Relaxed structures from a DFT study of an O vacancy near the interface of amorphous HfO2 on amorphous InGaZnO4

They can include metastable forms and reference structures, such as a clean host or a free molecule. Learned potentials proposed many of the starting structures, and made any amorphous part.

A periodic cell (Ga20Hf40In20O159Zn20), relaxed in r2SCAN:
259
Lattice="11 0 0 0 11 0 0 0 26.3517" pbc="T T T"
O 7.889 1.083 0.058
O 6.072 8.457 0.131
In 1.726 9.37 0.24
O 5.185 0.128 0.47
O 4.406 5.775 0.459
Ga 0.895 4.402 0.709
O 3.448 8.336 0.699
In 9.534 2.228 0.875
O 10.397 5.682 0.903
Zn 5.223 2.062 0.966
O 0.198 8.04 1.137
O 7.699 9.829 1.534
O 7.242 5.574 1.669
Zn 7.014 7.648 1.662
In 1.914 1.105 1.931
O 1.867 5.462 1.944
In 9.732 9.597 1.919
In 4.827 9.65 1.857
O 0.757 10.366 1.878
Zn 7.282 0.662 2.032
O 0.798 2.919 2.003
O 3.69 2.208 2.214
In 3.66 6.674 2.238
O 6.649 2.545 2.251
Ga 9.036 5.62 2.277
O 8.816 7.557 2.408
Ga 0.669 6.828 2.479
O 9.263 3.769 2.628
Zn 6.144 4.322 2.672
O 9.212 1.024 2.754
Zn 2.913 3.848 2.824
O 5.373 7.838 2.83
O 3.233 10.538 2.925
O 1.985 7.907 3.145
O 4.523 4.908 3.395
O 5.925 10.986 3.355
Ga 1.605 9.69 3.6
Zn 8.122 2.562 3.717
O 10.488 6.002 3.671
Zn 4.298 1.062 3.772
In 0.082 3.889 3.833
O 10.35 9.412 4.019
O 1.241 0.68 4.124
O 1.988 4.083 4.528
O 7.685 6.03 4.578
In 9.131 7.678 4.589
In 10.217 0.498 4.703
In 5.789 7.198 4.796
O 3.665 6.769 4.902
Ga 6.814 10.417 4.865
O 7.274 8.688 5.019
O 6.893 3.21 5.055
O 10.26 2.668 5.29
O 8.215 0.544 5.442
O 3.783 2.05 5.431
In 3.708 4.713 5.484
O 2.046 9.469 5.456
Ga 7.295 4.787 5.878
O 5.574 0.055 6.047
Zn 5.609 2.063 6.048
In 2.13 0.643 6.061
Ga 2.966 7.976 6.05
O 5.626 5.518 6.303
O 9.896 7.593 6.543
O 0.132 0.034 6.717
O 4.74 8.365 6.68
Zn 0.364 8.916 6.824
Ga 10.941 3.019 7.003
Ga 8.131 1.01 7.239
O 0.087 4.848 7.344
O 8.305 4.88 7.426
O 1.827 7.508 7.381
Ga 4.86 10.059 7.393
O 3.211 4.524 7.546
Ga 9.724 6.099 7.584
O 6.667 2.093 7.69
Zn 5.535 6.877 7.729
O 3.148 10.701 7.724
O 9.483 2.199 7.95
Zn 2.347 2.765 7.907
Zn 1.688 5.729 8.073
O 8.688 10.63 8.301
O 7.169 7.235 8.69
O 0.504 9.398 8.816
O 5.874 10.375 8.844
In 10.606 0.459 8.852
In 7.768 3.45 8.963
O 3.796 2.643 9.248
In 7.591 9.155 9.24
Ga 2.287 9.947 9.199
Zn 5.461 1.313 9.309
O 4.464 6.426 9.264
O 10.206 6.615 9.349
Ga 4.146 4.532 9.364
O 6.038 4.447 9.983
O 2.301 5.43 10.029
O 3.561 8.899 9.985
O 1.607 0.407 10.06
Ga 10.842 8.247 10.099
O 7.029 1.912 10.329
Ga 3.096 7.132 10.543
O 8.938 3.944 10.61
In 6.284 6.591 10.564
O 9.243 8.976 10.662
O 9.928 1.037 10.757
Ga 9.577 5.65 10.81
O 4.637 0.595 10.96
O 1.045 2.78 11.034
O 6.421 8.803 11.041
In 2.975 1.808 11.137
O 1.356 7.898 11.108
Ga 4.826 9.79 11.104
In 8.081 0.539 11.45
Ga 1.65 4.417 11.562
O 8.127 6.406 11.62
Zn 0.561 0.46 11.783
Zn 6.695 3.256 11.752
O 3.51 3.915 11.796
O 10.984 5.222 11.895
O 4.482 6.721 11.869
In 9.983 3.02 12.226
In 8.607 8.392 12.628
O 0.104 9.808 12.655
Ga 4.381 5.146 12.818
O 4.28 9.434 12.825
O 7.814 2.061 12.943
Ga 1.001 8.229 13.003
O 2.45 0.924 13.069
O 6.109 4.477 13.11
O 7.953 10.395 13.13
O 10.705 1.497 13.401
O 1.991 6.621 13.431
O 10.354 7.368 13.398
Zn 5.535 8.229 13.515
O 1.308 3.882 13.552
Zn 7.778 5.665 13.629
O 7.201 7.511 13.834
O 9.434 4.44 13.902
Hf 0.203 5.596 14.096
Zn 3.192 10.34 14.084
Zn 10.249 10.635 14.095
Hf 1.462 2.09 14.415
O 4.184 5.417 14.649
Hf 7.43 0.926 14.686
O 1.845 8.801 14.711
O 5.666 2.216 15.109
Hf 2.967 7.066 15.245
O 4.71 8.105 15.33
Hf 5.631 4.195 15.378
O 0.697 0.255 15.543
O 8.962 10.824 15.498
O 7.349 5.093 15.565
O 8.477 2.302 15.757
O 2.925 2.551 15.804
O 1.644 5.577 15.833
O 6.069 10.784 15.75
O 0.178 2.767 15.921
O 10.186 5.955 15.869
O 3.337 10.687 15.992
Hf 9.159 4.226 16.152
Hf 4.521 1.2 16.528
Hf 10.059 1.145 16.598
Hf 1.319 9.683 16.713
Hf 5.819 8.99 16.764
O 7.508 8.024 16.931
O 2.391 7.807 17.119
O 10.786 8.225 17.112
O 5.394 4.312 17.328
Hf 1.764 3.331 17.427
Hf 0.569 6.364 17.412
O 10.866 4.304 17.639
O 8.29 4.624 17.932
O 5.08 7.393 17.943
O 10.485 10.574 17.857
O 5.857 1.47 18.035
Hf 9.039 8.753 18.132
O 3.472 2.272 18.243
Hf 6.739 6.099 18.177
O 9.345 1.974 18.311
O 2.277 10.248 18.328
O 2.094 5.122 18.538
O 5.089 9.925 18.495
O 1.035 1.942 18.601
O 7.958 10.394 18.583
Hf 3.543 8.486 19.01
Hf 5.205 3.211 19.134
O 8.115 7.185 19.203
Hf 9.812 3.795 19.298
O 10.589 6.11 19.309
Hf 9.657 0.427 19.648
Hf 6.305 0.251 19.735
Hf 2.553 0.837 19.662
O 5.84 5.286 19.721
O 1.672 7.77 19.69
O 9.979 8.885 19.985
O 6.836 2.509 20.147
O 4.55 1.274 20.358
Hf 1.388 5.757 20.354
O 8.631 4.8 20.546
O 0.504 0.168 20.607
O 2.989 9.925 20.609
O 0.426 4.025 20.709
O 4.264 7.596 20.665
O 9.679 2.216 20.772
O 4.158 3.831 20.785
O 8.098 0.189 20.931
Hf 9.271 6.724 20.905
Hf 0.8 9.117 21.034
O 2.263 1.994 21.36
O 5.98 9.926 21.433
Hf 4.674 5.718 21.592
Hf 7.522 3.544 21.718
O 0.176 7.028 21.747
Hf 0.379 2.241 21.863
O 7.9 7.851 21.852
O 2.55 5.923 21.98
Hf 4.185 9.231 22.248
Hf 4.113 2.336 22.309
O 6.518 5.213 22.291
Hf 7.893 9.802 22.396
O 2.085 8.692 22.603
O 10.067 9.565 22.575
O 4.039 0.23 22.832
O 6.147 2.423 22.856
O 8.973 5.691 22.87
O 5.096 7.404 23.091
O 4.156 4.298 23.22
O 8.679 2.936 23.268
Hf 1.552 6.963 23.442
O 0.611 0.837 23.458
O 0.393 3.414 23.51
Hf 7.247 6.754 23.536
O 8.511 0.133 24.014
O 7.238 8.782 24.116
O 3.228 2.111 24.267
Hf 9.705 4.442 24.323
Hf 10.395 10.444 24.368
O 3.957 9.288 24.519
O 6.122 0.326 24.568
Hf 7.267 2.042 24.59
O 0.109 6.045 24.602
O 2.979 6.374 24.709
Hf 4.123 0.264 24.862
O 5.895 5.864 24.886
O 0.628 8.661 24.893
Hf 1.209 2.096 25.004
Hf 4.044 4.4 25.187
O 8.489 6.386 25.27
Hf 4.598 7.463 25.341
O 8.262 3.633 25.635
O 5.562 3.048 25.67
Hf 7.293 10.051 25.781
O 10.787 0.855 25.928
O 10.767 3.406 25.93
Hf 10.174 7.316 25.858
O 9.305 9.27 25.881
O 2.294 3.723 26.012
O 2.387 0.425 26.136
Zn 7.024 5.017 26.198

A periodic cell (Ga20Hf40In20O159Zn20, charge +1, net moment 1 μB), relaxed in r2SCAN:
259
Lattice="11 0 0 0 11 0 0 0 26.3517" pbc="T T T"
O 7.869 1.079 0.068
O 6.051 8.449 0.126
In 1.719 9.36 0.219
O 5.18 0.116 0.477
O 4.393 5.745 0.461
Ga 0.896 4.385 0.702
O 3.427 8.308 0.682
In 9.531 2.222 0.862
O 10.418 5.68 0.918
Zn 5.237 2.052 0.95
O 0.198 8.035 1.118
O 7.66 9.819 1.549
O 7.212 5.535 1.648
Zn 6.998 7.607 1.629
In 4.811 9.611 1.831
In 1.893 1.084 1.906
In 9.713 9.607 1.876
O 0.741 10.349 1.857
O 0.771 2.886 1.978
O 1.853 5.404 1.991
Zn 7.269 0.65 2.052
O 3.674 2.191 2.176
Ga 9.008 5.591 2.249
In 3.631 6.654 2.211
O 6.6 2.496 2.33
Ga 0.64 6.805 2.446
O 8.806 7.529 2.362
O 9.245 3.748 2.587
O 9.226 0.984 2.705
Zn 6.122 4.301 2.675
O 5.352 7.801 2.806
Zn 2.956 3.819 2.854
O 3.195 10.489 2.889
O 1.965 7.864 3.137
O 5.881 10.913 3.396
O 4.522 4.913 3.453
Ga 1.566 9.645 3.574
Zn 4.283 1.013 3.675
O 10.475 5.99 3.671
Zn 8.142 2.551 3.756
In 0.117 3.901 3.765
O 10.362 9.389 3.981
O 1.22 0.683 4.103
O 7.677 6.014 4.519
In 9.14 7.663 4.54
In 10.208 0.492 4.643
O 2.006 3.979 4.557
In 5.777 7.193 4.76
Ga 6.864 10.388 4.831
O 3.654 6.802 4.951
O 7.285 8.654 4.997
O 6.852 3.177 5.097
O 10.051 2.794 5.167
O 8.228 0.588 5.332
O 3.783 1.782 5.382
In 3.646 4.777 5.539
O 2.004 9.432 5.466
Ga 7.245 4.795 5.809
In 2.15 0.597 6.027
Zn 5.482 2.131 6.081
Ga 2.977 7.992 6.125
O 5.972 0.062 6.326
O 5.649 5.569 6.313
O 9.894 7.668 6.523
O 0.136 0.082 6.625
O 4.76 8.423 6.7
Ga 10 3.486 6.845
Zn 0.415 8.906 6.822
Ga 7.726 0.889 7.14
O 8.476 4.773 7.25
O 0.03 4.885 7.407
O 1.826 7.465 7.437
Ga 4.904 10.083 7.474
O 3.247 4.48 7.557
Ga 9.723 6.254 7.637
Zn 5.57 6.923 7.733
O 3.172 10.694 7.709
O 6.466 2.177 7.754
O 9.178 2.173 7.831
Zn 1.733 5.621 8.077
O 8.536 10.579 8.147
In 10.412 0.49 8.575
O 7.278 7.164 8.641
O 0.549 9.537 8.835
In 7.708 3.427 8.995
O 5.814 10.351 9.015
Zn 1.957 2.15 9.135
O 4.514 6.402 9.243
Ga 2.358 9.944 9.231
Ga 4.146 4.485 9.253
In 7.591 9.109 9.253
Zn 5.465 1.325 9.432
O 10.233 6.721 9.374
O 3.88 2.61 9.499
O 6.054 4.426 9.988
O 3.639 8.866 9.968
O 2.382 5.37 10.081
Ga 10.883 8.367 10.13
O 2.087 0.404 10.273
O 7.115 1.912 10.347
O 10.036 0.981 10.536
O 9.047 3.95 10.52
Ga 3.146 7.104 10.527
In 6.317 6.529 10.559
O 9.249 9.055 10.653
Ga 9.633 5.668 10.79
O 1.321 2.711 10.918
O 6.464 8.688 11.046
O 1.401 7.901 11.074
Ga 4.905 9.758 11.107
O 4.997 0.589 11.257
In 8.233 0.548 11.403
In 3.358 1.793 11.546
Zn 0.638 0.57 11.621
Ga 1.7 4.365 11.611
O 8.171 6.391 11.616
Zn 6.671 3.218 11.777
O 0.004 5.162 11.89
O 4.521 6.697 11.857
O 3.511 3.879 12.064
In 9.841 3.144 12.385
In 8.58 8.395 12.6
O 0.236 9.891 12.563
O 4.231 9.354 12.79
O 7.923 2.099 12.91
Ga 4.428 5.19 12.882
Ga 1.056 8.281 12.974
O 6.152 4.478 13.123
O 7.95 10.419 13.064
O 10.789 1.531 13.231
O 2.621 0.958 13.296
O 10.39 7.421 13.338
O 2.012 6.651 13.438
Zn 5.523 8.21 13.516
O 1.237 3.883 13.561
Zn 7.763 5.703 13.677
O 7.204 7.535 13.844
O 9.408 4.525 13.947
Zn 10.334 10.683 14.008
Hf 0.228 5.657 14.109
Zn 3.283 10.281 14.155
Hf 1.455 2.105 14.465
Hf 7.431 0.917 14.653
O 4.246 5.482 14.704
O 1.843 8.824 14.727
O 5.663 2.224 15.075
Hf 2.978 7.101 15.267
O 4.703 8.176 15.334
Hf 5.652 4.201 15.407
O 9 10.848 15.394
O 0.692 0.289 15.522
O 7.35 5.126 15.618
O 8.452 2.316 15.731
O 6.094 10.798 15.742
O 2.909 2.601 15.834
O 1.645 5.613 15.824
O 0.124 2.779 15.922
O 10.193 5.976 15.879
O 3.355 10.699 16.051
Hf 9.178 4.237 16.183
Hf 4.526 1.231 16.528
Hf 10.028 1.147 16.582
Hf 1.307 9.705 16.722
Hf 5.831 9.011 16.785
O 7.511 8.026 16.931
O 2.388 7.828 17.13
O 10.79 8.236 17.119
O 5.388 4.286 17.342
Hf 0.579 6.384 17.428
Hf 1.768 3.343 17.466
O 10.875 4.32 17.645
O 10.483 10.585 17.83
O 8.301 4.623 17.95
O 5.08 7.392 17.928
O 5.853 1.464 18.034
Hf 9.037 8.746 18.139
Hf 6.742 6.101 18.173
O 9.338 1.981 18.297
O 3.47 2.27 18.256
O 2.253 10.249 18.347
O 2.104 5.135 18.545
O 5.097 9.917 18.52
O 1.029 1.957 18.629
O 7.959 10.396 18.559
Hf 3.542 8.489 19.015
Hf 5.207 3.206 19.149
O 8.111 7.184 19.208
Hf 9.819 3.791 19.306
O 10.588 6.12 19.314
Hf 9.663 0.425 19.639
Hf 6.307 0.248 19.741
Hf 2.556 0.836 19.672
O 5.844 5.282 19.719
O 1.669 7.77 19.691
O 9.979 8.905 19.98
O 6.84 2.503 20.15
O 4.556 1.275 20.366
Hf 1.386 5.763 20.366
O 0.506 0.168 20.608
O 8.639 4.795 20.554
O 2.993 9.924 20.613
O 0.428 4.027 20.712
O 4.265 7.595 20.663
O 9.686 2.208 20.758
O 4.155 3.832 20.788
O 8.104 0.177 20.918
Hf 9.265 6.72 20.913
Hf 0.8 9.12 21.034
O 2.267 1.993 21.368
O 5.978 9.931 21.441
Hf 4.673 5.72 21.591
Hf 7.515 3.55 21.718
O 0.172 7.03 21.75
Hf 0.379 2.236 21.859
O 7.894 7.85 21.855
O 2.549 5.928 21.985
Hf 4.115 2.337 22.313
O 6.517 5.218 22.294
Hf 4.181 9.23 22.25
Hf 7.89 9.799 22.395
O 2.082 8.693 22.604
O 10.058 9.569 22.574
O 4.028 0.23 22.835
O 6.15 2.421 22.863
O 8.97 5.699 22.874
O 5.09 7.406 23.095
O 8.69 2.933 23.247
O 4.156 4.298 23.215
Hf 1.543 6.965 23.444
O 0.61 0.832 23.454
O 0.4 3.411 23.504
Hf 7.246 6.753 23.546
O 8.504 0.147 24.013
O 7.247 8.784 24.123
O 3.244 2.122 24.281
Hf 9.707 4.437 24.315
Hf 10.389 10.447 24.364
O 3.949 9.282 24.518
O 6.113 0.324 24.573
Hf 7.29 2.021 24.572
O 0.102 6.043 24.604
O 2.965 6.362 24.712
Hf 4.116 0.258 24.859
O 5.886 5.863 24.884
O 0.608 8.659 24.879
Hf 1.204 2.097 24.995
Hf 4.033 4.383 25.18
O 8.481 6.374 25.282
Hf 4.584 7.45 25.325
O 8.268 3.614 25.618
O 5.582 3.071 25.688
Hf 7.272 10.05 25.789
O 10.781 0.858 25.92
O 10.765 3.408 25.917
Hf 10.16 7.312 25.853
O 9.297 9.283 25.9
O 2.288 3.712 26.011
O 2.377 0.412 26.122
Zn 6.977 4.948 26.183

A periodic cell (Ga20Hf40In20O159Zn20, charge +2), relaxed in r2SCAN:
259
Lattice="11 0 0 0 11 0 0 0 26.3517" pbc="T T T"
O 7.838 1.076 0.044
O 6.002 8.491 0.122
In 1.644 9.381 0.288
O 5.056 0.157 0.496
O 4.386 5.757 0.49
Ga 0.865 4.416 0.727
O 3.37 8.343 0.728
In 9.479 2.253 0.809
Zn 5.104 2.088 0.906
O 10.363 5.708 0.901
O 0.15 8.062 1.169
O 7.66 9.823 1.514
O 7.196 5.627 1.613
Zn 6.946 7.697 1.653
Zn 7.177 0.685 1.931
In 1.888 1.105 1.859
In 9.676 9.566 1.899
In 4.695 9.672 1.877
O 0.765 2.911 2.034
O 1.799 5.488 1.988
O 0.68 10.415 1.986
O 3.614 2.239 2.205
O 6.507 2.603 2.188
In 3.586 6.682 2.226
Ga 8.978 5.652 2.254
Zn 5.948 4.409 2.426
O 8.75 7.571 2.423
Ga 0.616 6.863 2.534
O 9.222 3.802 2.563
O 9.066 1.093 2.699
O 5.285 7.853 2.824
Zn 2.827 3.857 2.88
O 3.119 10.598 3.053
O 1.904 7.957 3.24
O 5.887 10.987 3.258
O 4.446 4.936 3.4
Zn 7.96 2.696 3.554
Zn 4.317 1.119 3.716
O 10.417 6.012 3.685
In 10.996 3.902 3.825
Ga 1.493 9.718 3.759
O 10.211 9.435 4.058
In 9.97 0.549 4.526
O 1.062 0.567 4.46
O 7.638 5.982 4.543
O 1.878 4.051 4.58
In 9.021 7.667 4.596
In 5.709 7.07 4.73
Ga 6.706 10.356 4.78
O 6.896 3.139 5.049
O 3.607 6.697 4.978
O 7.137 8.623 5.028
O 10.098 2.631 5.231
O 3.793 2.183 5.35
O 8.102 0.373 5.532
In 3.637 4.6 5.554
O 1.865 9.368 5.697
O 5.321 0.037 5.8
Ga 7.262 4.727 5.835
Zn 5.614 2.04 5.995
In 2.331 0.796 6.091
Ga 2.957 7.89 6.154
O 5.608 5.447 6.299
O 9.855 7.425 6.526
O 4.699 8.348 6.753
Zn 0.432 8.458 6.855
Ga 10.553 2.939 6.98
Ga 4.942 10.067 7.295
Ga 7.878 0.691 7.376
O 8.325 4.739 7.357
O 0.943 1.703 7.531
O 0.021 4.632 7.493
O 1.871 7.227 7.474
O 3.221 4.304 7.593
Ga 9.691 5.973 7.621
O 6.557 2.05 7.678
Zn 5.616 6.856 7.67
O 3.294 10.816 7.755
O 9.267 2.03 7.987
Zn 1.706 5.422 8.112
O 9.019 10.405 8.104
O 6.394 10.492 8.33
O 7.289 7.129 8.605
O 0.611 9.396 8.633
In 7.751 3.374 8.926
In 10.613 0.454 8.956
Zn 2.083 2.267 9.045
In 7.798 9.036 9.125
Zn 5.483 1.285 9.245
Ga 4.215 4.477 9.225
O 4.514 6.38 9.171
Ga 2.383 9.946 9.157
O 10.25 6.579 9.332
O 3.956 2.607 9.496
O 6.089 4.439 9.935
O 3.657 8.867 9.9
O 1.634 0.374 9.993
Ga 10.956 8.232 9.986
O 2.406 5.323 10.086
O 7.021 1.883 10.328
Ga 3.159 7.066 10.424
In 6.345 6.567 10.497
O 9.391 9.006 10.595
O 8.855 3.94 10.651
O 4.726 0.392 10.811
O 9.961 1.112 10.805
Ga 9.616 5.619 10.813
O 6.502 8.798 10.837
O 1.475 2.677 10.892
O 1.445 7.894 11.011
Ga 4.875 9.621 11.159
In 8.092 0.549 11.442
In 3.457 1.863 11.508
Ga 1.753 4.343 11.629
O 8.189 6.464 11.58
Zn 6.794 3.373 11.685
Zn 0.712 0.605 11.758
O 4.547 6.754 11.761
O 0.008 5.054 11.86
O 3.598 3.906 12.078
In 9.806 3.058 12.398
In 8.715 8.421 12.562
O 0.261 9.879 12.598
Ga 4.496 5.277 12.839
O 7.859 2.097 12.93
Ga 1.094 8.257 12.935
O 4.4 9.424 12.896
O 6.212 4.559 13.091
O 7.902 10.383 13.078
O 2.617 0.931 13.171
O 10.831 1.555 13.343
O 10.454 7.371 13.286
O 2.054 6.648 13.407
O 1.333 3.881 13.552
Zn 7.809 5.737 13.666
Zn 5.723 8.388 13.717
O 7.352 7.591 13.845
O 9.438 4.513 13.932
Hf 0.271 5.623 14.09
Zn 10.402 10.673 14.061
Zn 3.275 10.296 14.175
Hf 1.537 2.116 14.47
Hf 7.466 0.932 14.684
O 4.294 5.536 14.666
O 1.891 8.828 14.701
O 5.71 2.24 15.08
Hf 3.014 7.116 15.257
Hf 5.663 4.223 15.388
O 4.743 8.207 15.404
O 9.05 10.87 15.401
O 0.755 0.287 15.535
O 7.365 5.142 15.598
O 8.521 2.334 15.73
O 2.991 2.638 15.818
O 1.683 5.624 15.808
O 10.231 5.98 15.848
O 6.125 10.804 15.757
O 0.23 2.788 15.918
O 3.376 10.742 16.05
Hf 9.178 4.268 16.17
Hf 4.562 1.255 16.534
Hf 10.095 1.175 16.589
Hf 1.317 9.694 16.733
O 7.521 8.007 16.938
Hf 5.867 9.046 16.864
O 2.405 7.829 17.123
O 10.803 8.232 17.114
O 5.402 4.304 17.326
Hf 0.598 6.381 17.416
Hf 1.792 3.353 17.454
O 10.877 4.321 17.633
O 10.487 10.584 17.823
O 8.303 4.635 17.939
O 5.874 1.482 18.044
O 5.097 7.418 17.971
Hf 9.047 8.742 18.137
Hf 6.744 6.109 18.18
O 9.348 1.975 18.293
O 3.482 2.279 18.252
O 2.257 10.244 18.349
O 2.104 5.142 18.542
O 7.933 10.372 18.548
O 1.041 1.945 18.587
O 5.079 9.947 18.558
Hf 3.538 8.492 19.03
Hf 5.21 3.224 19.152
O 8.116 7.188 19.215
Hf 9.816 3.791 19.295
O 10.588 6.125 19.305
Hf 9.659 0.417 19.632
Hf 2.559 0.841 19.664
O 5.837 5.284 19.72
O 1.665 7.773 19.692
Hf 6.303 0.267 19.759
O 9.977 8.928 19.978
O 6.836 2.512 20.157
O 4.55 1.286 20.37
Hf 1.376 5.765 20.364
O 8.63 4.792 20.54
O 0.499 0.18 20.605
O 2.979 9.931 20.62
O 0.422 4.024 20.701
O 4.253 7.6 20.68
O 9.678 2.207 20.753
O 4.14 3.838 20.787
O 8.102 0.175 20.912
Hf 9.262 6.711 20.909
Hf 0.796 9.128 21.035
O 2.254 1.996 21.356
O 5.973 9.94 21.456
Hf 4.651 5.719 21.594
Hf 7.509 3.56 21.721
O 0.163 7.032 21.748
Hf 0.367 2.229 21.85
O 7.892 7.845 21.85
O 2.534 5.931 21.992
Hf 4.092 2.341 22.316
O 6.492 5.216 22.295
Hf 4.17 9.238 22.256
Hf 7.886 9.796 22.385
O 2.066 8.701 22.61
O 10.061 9.566 22.578
O 4.014 0.236 22.836
O 6.125 2.419 22.848
O 8.947 5.675 22.859
O 5.071 7.41 23.105
O 4.127 4.297 23.223
O 8.657 2.928 23.263
Hf 1.536 6.973 23.446
O 0.586 0.841 23.459
O 0.371 3.414 23.502
Hf 7.219 6.757 23.527
O 8.478 0.125 24.01
O 7.222 8.776 24.108
O 3.189 2.11 24.284
Hf 9.69 4.438 24.303
Hf 10.374 10.445 24.361
O 3.919 9.283 24.519
O 6.075 0.319 24.597
Hf 7.226 2.034 24.572
O 0.084 6.049 24.59
O 2.948 6.368 24.733
Hf 4.076 0.253 24.863
O 5.861 5.876 24.888
O 0.605 8.665 24.912
Hf 1.174 2.12 24.991
Hf 4.008 4.408 25.187
O 8.469 6.389 25.252
Hf 4.567 7.47 25.334
O 5.537 3.063 25.64
O 8.251 3.614 25.632
Hf 7.274 10.031 25.76
O 10.748 0.878 25.93
O 10.755 3.437 25.928
Hf 10.152 7.307 25.852
O 9.284 9.267 25.88
O 2.271 3.721 26.045
O 2.324 0.402 26.147
Zn 7.034 5.028 26.149
